Relaxed structures from a DFT study of these cases:
- bis(tert-butylimido)bis(dimethylamido)molybdenum adsorbed on hydroxylated monoclinic ZrO2(-111), with 4.5 bridging OH per nm²
- the reaction O-H* + Mo(NtBu)2(NMe2)2 → O-Mo(NtBu)(NHtBu)(NMe2)2* (Mo(NtBu)2(NMe2)2 = bis(tert-butylimido)bis(dimethylamido)molybdenum) on hydroxylated monoclinic ZrO2(-111), with 4.5 bridging OH per nm²
- the reaction O-H* + Mo(NtBu)2(NMe2)2 → O-Mo(NtBu)2(NMe2)* + HNMe2 (Mo(NtBu)2(NMe2)2 = bis(tert-butylimido)bis(dimethylamido)molybdenum) on hydroxylated monoclinic ZrO2(-111), with 4.5 bridging OH per nm²

They can include metastable forms and reference structures, such as a clean host or a free molecule. Learned potentials proposed many of the starting structures, and made any amorphous part.

A slab (C12H42MoN4O78Zr36), relaxed in r2SCAN+rVV10 with the first 45 atoms held:
173
Lattice="11.9703 0 0 -4.9808 11.1149 0 0 0 32.5" pbc="T T F"
H 0.136 2.003 6.001
H 6.455 5.707 6.001
H 0.808 9.414 6
H 7.439 2.71 6.131
H 1.79 6.416 6.131
H -3.862 10.115 6.135
O -0.314 2.757 6.399
O 6.005 6.461 6.4
O 0.357 10.167 6.4
O 7.946 3.331 6.665
O 2.297 7.037 6.664
O -3.355 10.739 6.665
O 10.665 0.424 7.316
O 5.014 4.129 7.315
O -0.636 7.834 7.316
O 4.15 0.677 7.63
O 8.146 0.699 7.563
Zr 9.684 2.355 7.648
O -1.501 4.382 7.631
O 2.496 4.404 7.561
Zr 4.033 6.059 7.648
O -3.154 8.109 7.562
O 4.819 8.087 7.63
Zr -1.617 9.764 7.648
Zr 3.741 2.632 8.046
Zr -1.91 6.337 8.046
Zr 4.411 10.042 8.046
Zr 6.226 0.108 8.101
Zr 0.575 3.813 8.1
Zr 6.894 7.518 8.101
O 1.75 2.014 8.175
O 8.07 5.719 8.178
O 2.42 9.424 8.178
Zr 0.501 0.4 8.405
Zr 6.821 4.106 8.405
Zr 1.17 7.811 8.405
O 5.89 2.14 8.743
O 0.24 5.845 8.743
O 6.559 9.55 8.743
O -0.659 2.231 9.026
O 5.661 5.936 9.027
O 0.01 9.641 9.027
O 8.57 3.07 9.241
O 2.919 6.775 9.241
O -2.731 10.48 9.24
O 3.8 2.995 9.987
O -1.864 6.726 9.978
O 4.468 10.403 10.005
O 6.689 0.195 10.34
O 1.026 3.867 10.299
O 7.339 7.614 10.308
O 0.249 0.31 10.546
O 6.565 4.018 10.54
O 0.911 7.728 10.541
Zr -0.1 5.734 10.841
Zr 5.565 2.028 10.853
Zr 6.214 9.448 10.871
O 4.251 0.47 11.075
O -1.391 4.171 11.059
Zr 6.047 6.039 11.145
O 4.911 7.868 11.075
Zr -0.273 2.315 11.166
Zr 8.626 3.552 11.24
Zr 0.406 9.748 11.169
Zr 2.958 7.227 11.266
Zr -2.683 10.955 11.288
O 9.731 1.725 11.384
O 4.096 5.42 11.417
O -1.568 9.16 11.407
Zr 8.451 0.147 11.626
Zr 2.766 3.852 11.563
Zr -2.883 7.599 11.559
O 8.127 5.59 11.847
O 1.796 1.847 11.908
O 2.489 9.247 11.876
O 1.625 5.666 12.049
O 7.311 2.011 12.12
O -4.014 9.405 12.128
O 4.564 2.935 12.436
O -1.1 6.707 12.409
O 5.278 10.337 12.511
O -0.261 2.664 13.189
O 6.148 6.518 13.16
O 0.462 10.139 13.186
O 8.972 3.676 13.379
O 3.206 7.232 13.466
O -2.378 11.047 13.538
O 8.092 0.053 13.697
O 2.443 3.731 13.653
O -3.206 7.479 13.684
Zr 7.88 5.489 13.988
Zr 2.157 9.122 14.008
Zr 1.488 1.746 14.064
Zr 7.765 2.107 14.301
Zr 4.561 3.301 14.375
O 6.578 3.936 14.359
O -0.017 5.132 14.427
Zr 1.989 5.657 14.369
Zr -1.091 7.004 14.359
Zr -3.517 9.438 14.415
O 0.916 7.511 14.529
Zr 5.229 10.684 14.508
O 0.289 0.1 14.559
O 5.821 1.56 14.698
Zr -1.359 3.563 14.74
Zr 4.966 7.199 14.689
O 9.815 1.527 14.786
Zr -0.534 11.052 14.843
O 4.122 5.278 14.93
O -1.549 9.035 14.92
O 3.974 9.078 14.946
O 6.431 8.792 15.016
O 3.302 1.807 15.123
O -2.34 5.519 15.14
O 1.236 10.02 15.625
O 0.433 2.745 15.725
O 6.835 6.317 15.721
O 8.703 3.191 16.015
H 1.009 3.438 16.106
H 6.506 5.528 16.164
H 8.319 3.99 16.391
O 1.859 5.211 16.382
H 1.199 10.173 16.573
H 8.266 0.579 16.672
H 1.018 5.422 16.798
N -3.66 9.297 16.803
O 4.445 0.056 16.891
H -2.949 7.301 16.868
H 1.066 0.275 17.038
N 4.665 7.36 17.002
H 3.17 8.862 16.959
H 10.718 1.807 17.089
H -1.713 8.563 17.147
H 4.062 0.897 17.157
Mo 6.286 8.78 17.208
N 5.419 10.336 17.244
H 2.58 7.215 17.294
C -2.749 8.27 17.336
H 4.063 5.384 17.417
C 3.384 7.935 17.474
C -3.424 10.558 17.546
H -2.351 10.732 17.602
C 8.339 0.423 17.747
H 5.801 5.688 17.711
C 4.801 6.11 17.769
H 2.735 10.686 18.019
C 10.602 1.479 18.115
C 9.793 0.184 18.176
H 7.944 1.313 18.238
H -2.886 8.159 18.413
H -0.377 1.331 18.543
H 3.431 8.123 18.554
H -3.822 10.496 18.565
H 10.086 2.26 18.679
H 4.617 6.307 18.83
N 6.582 8.327 18.871
H 8.362 6.389 19.355
C 4.806 10.79 19.612
H 6.775 5.7 19.727
H 4.25 9.856 19.697
H 5.821 10.626 19.97
C 7.531 6.409 20.06
C 6.936 7.821 20.18
H 9.31 0.422 20.25
H -3.065 8.777 20.29
H 4.897 7.186 20.629
C 7.964 8.758 20.837
H 7.581 9.777 20.896
H 7.897 6.083 21.036
C 5.697 7.766 21.087
H 5.322 8.765 21.304
H 8.165 8.408 21.852
H 5.97 7.289 22.031

A slab (H12O78Zr36), relaxed in r2SCAN+rVV10 with the first 45 atoms held:
126
Lattice="11.9703 0 0 -4.9808 11.1149 0 0 0 32.5" pbc="T T F"
H 0.136 2.003 6.001
H 6.455 5.707 6.001
H 0.808 9.414 6
H 7.439 2.71 6.131
H 1.79 6.416 6.131
H -3.862 10.115 6.135
O -0.314 2.757 6.399
O 6.005 6.461 6.4
O 0.357 10.167 6.4
O 7.946 3.331 6.665
O 2.297 7.037 6.664
O -3.355 10.739 6.665
O 10.665 0.424 7.316
O 5.014 4.129 7.315
O -0.636 7.834 7.316
O 4.15 0.677 7.63
O 8.146 0.699 7.563
Zr 9.684 2.355 7.648
O -1.501 4.382 7.631
O 2.496 4.404 7.561
Zr 4.033 6.059 7.648
O -3.154 8.109 7.562
O 4.819 8.087 7.63
Zr -1.617 9.764 7.648
Zr 3.741 2.632 8.046
Zr -1.91 6.337 8.046
Zr 4.411 10.042 8.046
Zr 6.226 0.108 8.101
Zr 0.575 3.813 8.1
Zr 6.894 7.518 8.101
O 1.75 2.014 8.175
O 8.07 5.719 8.178
O 2.42 9.424 8.178
Zr 0.501 0.4 8.405
Zr 6.821 4.106 8.405
Zr 1.17 7.811 8.405
O 5.89 2.14 8.743
O 0.24 5.845 8.743
O 6.559 9.55 8.743
O -0.659 2.231 9.026
O 5.661 5.936 9.027
O 0.01 9.641 9.027
O 8.57 3.07 9.241
O 2.919 6.775 9.241
O -2.731 10.48 9.24
O 3.794 3.007 9.989
O -1.856 6.712 9.989
O 4.464 10.417 9.989
O 6.685 0.195 10.319
O 1.035 3.899 10.318
O 7.355 7.605 10.319
O 0.242 0.313 10.545
O 6.562 4.018 10.545
O 0.912 7.723 10.545
Zr 5.563 2.029 10.844
Zr -0.088 5.734 10.844
Zr 6.232 9.439 10.844
O 4.246 0.465 11.026
O -1.404 4.17 11.026
O 4.916 7.875 11.026
Zr -0.282 2.338 11.168
Zr 6.037 6.043 11.168
Zr 0.387 9.748 11.168
Zr 8.617 3.553 11.265
Zr 2.967 7.258 11.265
Zr -2.683 10.963 11.265
O 9.738 1.727 11.413
O 4.088 5.432 11.413
O -1.563 9.137 11.413
Zr 8.423 0.161 11.589
Zr 2.772 3.866 11.589
Zr -2.878 7.57 11.588
O 1.777 1.868 11.89
O 8.097 5.573 11.89
O 2.447 9.278 11.891
O 7.299 1.995 12.122
O 1.649 5.7 12.122
O -4.001 9.405 12.122
O 4.553 2.903 12.433
O -1.097 6.608 12.433
O 5.223 10.312 12.434
O -0.225 2.812 13.189
O 6.095 6.517 13.189
O 0.444 10.222 13.19
O 8.969 3.651 13.409
O 3.319 7.356 13.409
O -2.332 11.061 13.409
O 8.091 0.037 13.686
O 2.441 3.742 13.686
O -3.21 7.447 13.686
Zr 1.518 1.784 14.034
Zr 7.838 5.489 14.034
Zr 2.188 9.193 14.034
O 0.283 0.162 14.388
Zr 7.777 2.069 14.354
Zr 4.597 3.238 14.375
O 6.603 3.867 14.389
Zr 2.126 5.773 14.354
Zr -1.053 6.943 14.374
O 0.953 7.572 14.388
Zr -3.524 9.479 14.355
Zr 5.266 10.648 14.375
O 5.828 1.457 14.794
O 9.842 1.49 14.792
Zr -1.343 3.553 14.78
O 0.178 5.162 14.794
O 4.192 5.195 14.792
Zr 4.977 7.257 14.78
O -1.459 8.9 14.792
O 6.497 8.866 14.794
Zr -0.673 10.962 14.78
O 3.319 1.76 15.115
O -2.331 5.466 15.115
O 3.988 9.17 15.116
O 0.345 2.567 15.775
O 6.665 6.272 15.776
O 1.014 9.977 15.776
O 8.74 3.122 16.059
O 3.087 6.826 16.059
O -2.564 10.53 16.059
H 0.019 1.797 16.255
H 6.339 5.502 16.256
H 0.69 9.209 16.258
H 2.017 0.189 16.47
H 8.341 3.897 16.469
H 2.687 7.599 16.47

A slab (H12O78Zr36), relaxed in r2SCAN+rVV10 with the first 45 atoms held:
126
Lattice="11.9703 0 0 -4.9808 11.1149 0 0 0 32.5" pbc="T T F"
H 0.136 2.003 6.001
H 6.455 5.707 6.001
H 0.808 9.414 6
H 7.439 2.71 6.131
H 1.79 6.416 6.131
H -3.862 10.115 6.135
O -0.314 2.757 6.399
O 6.005 6.461 6.4
O 0.357 10.167 6.4
O 7.946 3.331 6.665
O 2.297 7.037 6.664
O -3.355 10.739 6.665
O 10.665 0.424 7.316
O 5.014 4.129 7.315
O -0.636 7.834 7.316
O 4.15 0.677 7.63
O 8.146 0.699 7.563
Zr 9.684 2.355 7.648
O -1.501 4.382 7.631
O 2.496 4.404 7.561
Zr 4.033 6.059 7.648
O -3.154 8.109 7.562
O 4.819 8.087 7.63
Zr -1.617 9.764 7.648
Zr 3.741 2.632 8.046
Zr -1.91 6.337 8.046
Zr 4.411 10.042 8.046
Zr 6.226 0.108 8.101
Zr 0.575 3.813 8.1
Zr 6.894 7.518 8.101
O 1.75 2.014 8.175
O 8.07 5.719 8.178
O 2.42 9.424 8.178
Zr 0.501 0.4 8.405
Zr 6.821 4.106 8.405
Zr 1.17 7.811 8.405
O 5.89 2.14 8.743
O 0.24 5.845 8.743
O 6.559 9.55 8.743
O -0.659 2.231 9.026
O 5.661 5.936 9.027
O 0.01 9.641 9.027
O 8.57 3.07 9.241
O 2.919 6.775 9.241
O -2.731 10.48 9.24
O 3.792 3.02 9.978
O -1.857 6.709 9.995
O 4.468 10.43 9.992
O 6.681 0.178 10.306
O 1.03 3.903 10.307
O 7.358 7.601 10.329
O 0.243 0.309 10.54
O 6.564 4.027 10.543
O 0.915 7.728 10.547
Zr 5.565 2.024 10.836
Zr -0.094 5.734 10.846
Zr 6.227 9.443 10.856
O 4.247 0.46 11.025
O -1.408 4.169 11.037
O 4.917 7.881 11.023
Zr -0.273 2.331 11.13
Zr 6.043 6.043 11.177
Zr 0.391 9.746 11.168
Zr 8.608 3.54 11.282
Zr 2.969 7.267 11.262
Zr -2.678 10.955 11.258
O 9.757 1.732 11.439
O 4.091 5.443 11.419
O -1.564 9.129 11.412
Zr 8.421 0.171 11.591
Zr 2.774 3.874 11.572
Zr -2.877 7.562 11.603
O 1.786 1.866 11.868
O 8.104 5.557 11.916
O 2.457 9.294 11.897
O 7.295 1.983 12.061
O 1.652 5.709 12.114
O -4 9.402 12.13
O 4.533 2.905 12.407
O -1.094 6.603 12.451
O 5.228 10.33 12.453
O -0.17 2.87 13.14
O 6.104 6.547 13.194
O 0.448 10.205 13.189
O 3.324 7.377 13.406
O -2.322 11.062 13.401
O 8.947 3.614 13.478
O 8.122 0.071 13.708
O 2.448 3.75 13.672
O -3.206 7.437 13.706
Zr 1.559 1.778 14.016
Zr 2.188 9.205 14.04
Zr 7.837 5.471 14.062
O 0.278 0.193 14.346
Zr 4.576 3.25 14.345
O 6.564 3.878 14.317
Zr 2.153 5.796 14.341
Zr 7.725 2.054 14.438
Zr -1.057 6.941 14.395
O 0.957 7.584 14.4
Zr -3.536 9.482 14.351
Zr 5.259 10.709 14.397
O 5.746 1.44 14.695
Zr -1.232 3.561 14.67
O 0.209 5.174 14.776
O 4.188 5.218 14.775
Zr 4.986 7.283 14.777
O -1.466 8.895 14.802
O 6.49 8.918 14.806
Zr -0.681 10.967 14.773
O 9.867 1.597 14.917
O 3.3 1.772 15.127
O -2.311 5.402 15.125
O 3.997 9.197 15.111
O 0.391 2.581 15.743
O 6.695 6.316 15.763
O 1.017 10.004 15.774
O -2.588 10.54 16.047
O 3.112 6.853 16.057
H 0.021 1.816 16.2
H 0.713 9.248 16.287
O 7.965 2.575 16.37
H 6.5 5.629 16.407
H 1.995 0.197 16.462
H 2.716 7.625 16.474
H 7.228 2.92 16.879

A slab (H12O78Zr36), relaxed in r2SCAN+rVV10 with the first 45 atoms held:
126
Lattice="11.9703 0 0 -4.9808 11.1149 0 0 0 32.5" pbc="T T F"
H 0.136 2.003 6.001
H 6.455 5.707 6.001
H 0.808 9.414 6
H 7.439 2.711 6.131
H 1.79 6.416 6.131
H -3.862 10.115 6.135
O -0.314 2.757 6.399
O 6.005 6.461 6.4
O 0.357 10.167 6.4
O 7.946 3.331 6.665
O 2.297 7.037 6.664
O -3.355 10.739 6.665
O 10.665 0.424 7.316
O 5.014 4.129 7.315
O -0.636 7.834 7.316
O 4.149 0.677 7.63
O 8.146 0.699 7.563
Zr 9.684 2.355 7.648
O -1.501 4.382 7.631
O 2.496 4.404 7.561
Zr 4.033 6.059 7.648
O -3.155 8.109 7.562
O 4.819 8.087 7.63
Zr -1.617 9.764 7.648
Zr 3.741 2.632 8.046
Zr -1.91 6.337 8.046
Zr 4.411 10.042 8.046
Zr 6.226 0.108 8.101
Zr 0.575 3.813 8.1
Zr 6.894 7.518 8.101
O 1.751 2.014 8.175
O 8.07 5.719 8.178
O 2.42 9.424 8.178
Zr 0.501 0.4 8.405
Zr 6.821 4.106 8.405
Zr 1.17 7.811 8.405
O 5.89 2.14 8.743
O 0.24 5.845 8.743
O 6.559 9.55 8.743
O -0.659 2.231 9.026
O 5.661 5.936 9.027
O 0.01 9.641 9.027
O 8.57 3.07 9.241
O 2.919 6.775 9.241
O -2.731 10.48 9.241
O 3.803 3.023 9.989
O -1.861 6.719 9.979
O 4.46 10.408 10
O 6.69 0.187 10.333
O 1.029 3.884 10.303
O 7.347 7.61 10.307
O 0.243 0.315 10.547
O 6.563 4.013 10.542
O 0.917 7.735 10.541
Zr -0.088 5.732 10.837
Zr 6.223 9.439 10.85
Zr 5.558 2.033 10.86
O 4.25 0.473 11.021
O -1.4 4.167 11.04
O 4.911 7.871 11.041
Zr 6.05 6.033 11.127
Zr -0.278 2.332 11.17
Zr 0.391 9.748 11.176
Zr 8.624 3.542 11.258
Zr 2.957 7.245 11.286
Zr -2.681 10.976 11.259
O 9.734 1.712 11.406
O 4.108 5.437 11.444
O -1.565 9.155 11.405
Zr 8.424 0.144 11.612
Zr 2.772 3.874 11.58
Zr -2.874 7.584 11.572
O 1.789 1.887 11.887
O 8.113 5.572 11.864
O 2.448 9.258 11.927
O 7.304 1.985 12.128
O 1.64 5.691 12.059
O -3.999 9.413 12.112
O -1.09 6.666 12.404
O 4.551 2.915 12.456
O 5.218 10.29 12.47
O 6.151 6.576 13.138
O -0.243 2.746 13.191
O 0.444 10.223 13.201
O 8.991 3.654 13.396
O -2.31 11.084 13.396
O 3.265 7.319 13.488
O 8.087 0.02 13.725
O 2.474 3.778 13.69
O -3.199 7.455 13.672
Zr 1.512 1.785 14.034
Zr 7.884 5.468 14.012
Zr 2.179 9.173 14.075
O 0.275 0.176 14.329
Zr 7.746 2.073 14.343
O 6.577 3.908 14.257
Zr -3.5 9.51 14.327
Zr 4.583 3.322 14.401
Zr 2.052 5.72 14.433
Zr -1.079 6.954 14.352
Zr 5.266 10.654 14.416
O 0.941 7.562 14.52
O 0.034 5.129 14.561
Zr 5.096 7.253 14.662
O 5.807 1.522 14.799
O 9.83 1.491 14.803
Zr -1.36 3.535 14.774
O -1.469 8.933 14.791
O 6.545 8.895 14.85
Zr -0.675 10.997 14.783
O 4.19 5.353 14.929
O 3.323 1.805 15.109
O 4.009 9.081 15.133
O -2.36 5.492 15.156
O 6.753 6.28 15.73
O 0.429 2.661 15.754
O 1.028 10.041 15.775
O 8.637 3.139 16.019
O -2.593 10.58 16.036
H 0.98 3.327 16.194
H 7.275 6.902 16.246
H 0.79 9.304 16.348
H 1.946 0.218 16.444
H 8.188 3.888 16.427
O 2.012 5.504 16.44
H 1.185 5.657 16.903

A slab (C10H35MoN3O78Zr36), relaxed in r2SCAN+rVV10 with the first 45 atoms held:
163
Lattice="11.9703 0 0 -4.9808 11.1149 0 0 0 32.5" pbc="T T F"
H 0.136 2.003 6.001
H 6.455 5.707 6.001
H 0.808 9.414 6
H 7.439 2.711 6.131
H 1.79 6.416 6.131
H -3.862 10.115 6.135
O -0.314 2.757 6.399
O 6.005 6.461 6.4
O 0.357 10.167 6.4
O 7.946 3.331 6.665
O 2.297 7.037 6.664
O -3.355 10.739 6.665
O 10.665 0.424 7.316
O 5.014 4.129 7.315
O -0.636 7.834 7.316
O 4.149 0.677 7.63
O 8.146 0.699 7.563
Zr 9.684 2.355 7.648
O -1.501 4.382 7.631
O 2.496 4.404 7.561
Zr 4.033 6.059 7.648
O -3.155 8.109 7.562
O 4.819 8.087 7.63
Zr -1.617 9.764 7.648
Zr 3.741 2.632 8.046
Zr -1.91 6.337 8.046
Zr 4.411 10.042 8.046
Zr 6.226 0.108 8.101
Zr 0.575 3.813 8.1
Zr 6.894 7.518 8.101
O 1.751 2.014 8.175
O 8.07 5.719 8.178
O 2.42 9.424 8.178
Zr 0.501 0.4 8.405
Zr 6.821 4.106 8.405
Zr 1.17 7.811 8.405
O 5.89 2.14 8.743
O 0.24 5.845 8.743
O 6.559 9.55 8.743
O -0.659 2.231 9.026
O 5.661 5.936 9.027
O 0.01 9.641 9.027
O 8.57 3.07 9.241
O 2.919 6.775 9.241
O -2.731 10.48 9.241
O 3.809 3.025 9.987
O -1.842 6.753 9.967
O 4.466 10.433 10.008
O 6.693 0.204 10.328
O 1.039 3.897 10.304
O 7.342 7.622 10.311
O 6.554 4.004 10.541
O 0.912 7.726 10.545
O 0.249 0.329 10.551
Zr -0.093 5.736 10.829
Zr 5.565 2.021 10.857
Zr 6.208 9.466 10.878
O 4.235 0.474 10.975
O -1.407 4.158 10.963
O 4.911 7.88 11.011
Zr 6.04 6.035 11.118
Zr -0.284 2.346 11.165
Zr 8.627 3.539 11.241
Zr 0.399 9.753 11.164
Zr 2.967 7.296 11.29
Zr -2.676 10.982 11.269
O 9.754 1.721 11.44
O 4.105 5.439 11.442
O -1.551 9.142 11.449
Zr -2.887 7.586 11.55
Zr 2.786 3.867 11.564
Zr 8.437 0.129 11.651
O 8.109 5.577 11.814
O 1.779 1.9 11.899
O 2.44 9.307 11.899
O 7.306 1.981 12.136
O 1.656 5.681 12.081
O -4.001 9.428 12.114
O -1.203 6.495 12.394
O 4.532 2.887 12.463
O 5.216 10.291 12.521
O 6.156 6.55 13.139
O 0.432 10.379 13.149
O -0.191 2.919 13.193
O 9.001 3.668 13.364
O 3.387 7.334 13.419
O -2.327 11.11 13.408
O 2.484 3.83 13.696
O -3.204 7.477 13.661
O 8.119 0.062 13.785
O 0.843 7.608 13.799
Zr 7.935 5.47 13.945
Zr 1.546 1.811 14.036
Zr 2.016 9.24 14.115
O 6.557 3.961 14.195
Zr 2.088 5.854 14.227
O 0.263 0.231 14.341
Zr 7.737 2.123 14.322
Zr -1.059 7.012 14.3
Zr -3.501 9.538 14.312
Zr 4.579 3.343 14.397
Zr 5.272 10.734 14.529
Zr 5.136 7.217 14.688
O 9.855 1.608 14.796
Zr -1.337 3.569 14.767
O -1.47 8.937 14.777
Zr -0.6 10.988 14.827
O 5.816 1.619 14.87
O 6.535 8.915 14.862
O 0.25 5.346 14.952
O 4.084 5.376 15.027
O 3.319 1.84 15.134
O -2.272 5.473 15.062
O 3.975 9.062 15.084
O 1.01 10.03 15.646
O 6.88 6.252 15.666
O 0.402 2.654 15.775
O 8.59 3.25 15.988
O 2.274 7.492 16.007
O -2.607 10.567 16.048
H 7.339 6.972 16.112
H 0.914 3.337 16.223
H 1.925 0.211 16.438
H 8.134 4.015 16.356
H 1.431 7.522 16.473
N 4.788 10.569 17.046
H 8.003 0.622 17.07
Mo 3.625 8.816 17.057
H 5.688 4.997 17.206
H 9.488 1.531 17.338
N 4.818 7.558 17.438
H 6.704 9.741 17.354
H 0.022 8.725 17.46
H 11.583 0.39 17.556
C 8.986 0.587 17.551
C 6.084 10.552 17.733
H 4.011 5 17.774
H 0.84 11.05 17.903
C 5.045 5.196 18.062
H 7.336 6.712 18.07
N 2.531 9.063 18.393
C 5.201 6.649 18.526
H 0.5 7.371 18.54
C 0.209 8.424 18.495
H 8.823 0.494 18.634
H 5.965 10.434 18.821
H 5.316 4.53 18.884
C 6.662 6.938 18.895
C 0.901 10.786 18.96
H -0.722 8.543 19.054
C 1.302 9.314 19.108
H 6.787 7.982 19.183
H 6.609 0.322 19.447
H -0.075 10.946 19.425
H 3.284 6.656 19.531
H 6.949 6.308 19.74
C 4.328 6.871 19.759
H 4.392 7.902 20.109
H 4.657 6.205 20.558
C 1.499 8.971 20.588
H 1.725 7.913 20.719
H 2.32 9.555 21.007
H 0.589 9.203 21.145

A slab (C10H35MoN3O78Zr36), relaxed in r2SCAN+rVV10 with the first 45 atoms held:
163
Lattice="11.9703 0 0 -4.9808 11.1149 0 0 0 32.5" pbc="T T F"
H 0.136 2.003 6.001
H 6.455 5.707 6.001
H 0.808 9.414 6
H 7.439 2.71 6.131
H 1.79 6.416 6.131
H -3.862 10.115 6.135
O -0.314 2.757 6.399
O 6.005 6.461 6.4
O 0.357 10.167 6.4
O 7.946 3.331 6.665
O 2.297 7.037 6.664
O -3.355 10.739 6.665
O 10.665 0.424 7.316
O 5.014 4.129 7.315
O -0.636 7.834 7.316
O 4.15 0.677 7.63
O 8.146 0.699 7.563
Zr 9.684 2.355 7.648
O -1.501 4.382 7.631
O 2.496 4.404 7.561
Zr 4.033 6.059 7.648
O -3.154 8.109 7.562
O 4.819 8.087 7.63
Zr -1.617 9.764 7.648
Zr 3.741 2.632 8.046
Zr -1.91 6.337 8.046
Zr 4.411 10.042 8.046
Zr 6.226 0.108 8.101
Zr 0.575 3.813 8.1
Zr 6.894 7.518 8.101
O 1.75 2.014 8.175
O 8.07 5.719 8.178
O 2.42 9.424 8.178
Zr 0.501 0.4 8.405
Zr 6.821 4.106 8.405
Zr 1.17 7.811 8.405
O 5.89 2.14 8.743
O 0.24 5.845 8.743
O 6.559 9.55 8.743
O -0.659 2.231 9.026
O 5.661 5.936 9.027
O 0.01 9.641 9.027
O 8.57 3.07 9.241
O 2.919 6.775 9.241
O -2.731 10.48 9.241
O 3.809 3.025 9.987
O -1.842 6.753 9.967
O 4.466 10.433 10.007
O 6.693 0.204 10.328
O 1.039 3.897 10.304
O 7.342 7.622 10.311
O 6.554 4.004 10.541
O 0.912 7.726 10.545
O 0.249 0.329 10.551
Zr -0.093 5.735 10.829
Zr 5.565 2.021 10.856
Zr 6.208 9.466 10.877
O 4.235 0.474 10.975
O -1.407 4.158 10.963
O 4.911 7.88 11.011
Zr 6.04 6.034 11.118
Zr -0.284 2.346 11.164
Zr 8.627 3.539 11.242
Zr 0.399 9.753 11.164
Zr 2.966 7.296 11.289
Zr -2.676 10.982 11.269
O 9.754 1.721 11.44
O 4.105 5.439 11.442
O -1.551 9.142 11.449
Zr -2.887 7.585 11.549
Zr 2.786 3.867 11.563
Zr 8.436 0.128 11.651
O 8.109 5.577 11.814
O 1.779 1.9 11.899
O 2.44 9.307 11.899
O 7.306 1.982 12.136
O 1.656 5.682 12.081
O -4 9.428 12.114
O -1.203 6.495 12.394
O 4.532 2.887 12.463
O 5.216 10.291 12.52
O 6.156 6.549 13.139
O -0.191 2.919 13.193
O 0.432 10.378 13.15
O 9.001 3.669 13.364
O 3.387 7.335 13.42
O -2.327 11.11 13.408
O 2.484 3.83 13.696
O -3.204 7.476 13.66
O 8.118 0.062 13.784
O 0.843 7.607 13.801
Zr 7.934 5.47 13.946
Zr 1.546 1.811 14.036
Zr 2.016 9.24 14.117
O 6.557 3.961 14.196
Zr 2.088 5.853 14.227
O 0.263 0.23 14.339
Zr 7.736 2.123 14.321
Zr -1.059 7.011 14.3
Zr -3.5 9.537 14.311
Zr 4.579 3.343 14.397
Zr 5.273 10.734 14.527
Zr 5.136 7.218 14.687
O 9.855 1.608 14.795
Zr -1.337 3.569 14.767
O -1.471 8.936 14.777
Zr -0.601 10.988 14.827
O 5.816 1.618 14.869
O 6.535 8.914 14.86
O 0.249 5.345 14.951
O 4.083 5.377 15.028
O 3.319 1.84 15.133
O -2.272 5.473 15.062
O 3.976 9.064 15.084
O 1.009 10.029 15.648
O 6.878 6.252 15.666
O 0.401 2.653 15.775
O 8.589 3.248 15.989
O 2.275 7.499 16.009
O -2.607 10.568 16.047
H 7.338 6.971 16.112
H 0.913 3.336 16.223
H 1.925 0.212 16.436
H 8.133 4.014 16.356
H 1.43 7.532 16.473
N 4.799 10.569 17.046
H 8.02 0.632 17.08
Mo 3.629 8.821 17.059
H 5.674 4.996 17.21
H 9.512 1.532 17.341
H 6.712 9.731 17.343
N 4.817 7.561 17.442
H 11.601 0.381 17.547
H 0.016 8.708 17.514
C 9.005 0.59 17.557
C 6.098 10.545 17.727
H 3.998 5.009 17.778
H 0.83 11.04 17.886
C 5.033 5.199 18.066
H 7.332 6.697 18.069
N 2.541 9.077 18.398
C 5.198 6.651 18.53
C 0.227 8.427 18.549
H 8.848 0.498 18.64
H 0.531 7.378 18.605
H 5.984 10.427 18.814
H 5.3 4.531 18.888
C 6.662 6.93 18.895
C 0.908 10.804 18.947
H -0.693 8.545 19.125
C 1.321 9.338 19.125
H 6.796 7.973 19.182
H 6.619 0.356 19.407
H -0.061 10.969 19.423
H 3.282 6.674 19.538
H 6.946 6.299 19.74
C 4.329 6.879 19.764
H 4.402 7.909 20.116
H 4.653 6.208 20.563
C 1.545 9.032 20.609
H 1.78 7.979 20.763
H 2.369 9.632 21
H 0.643 9.273 21.175
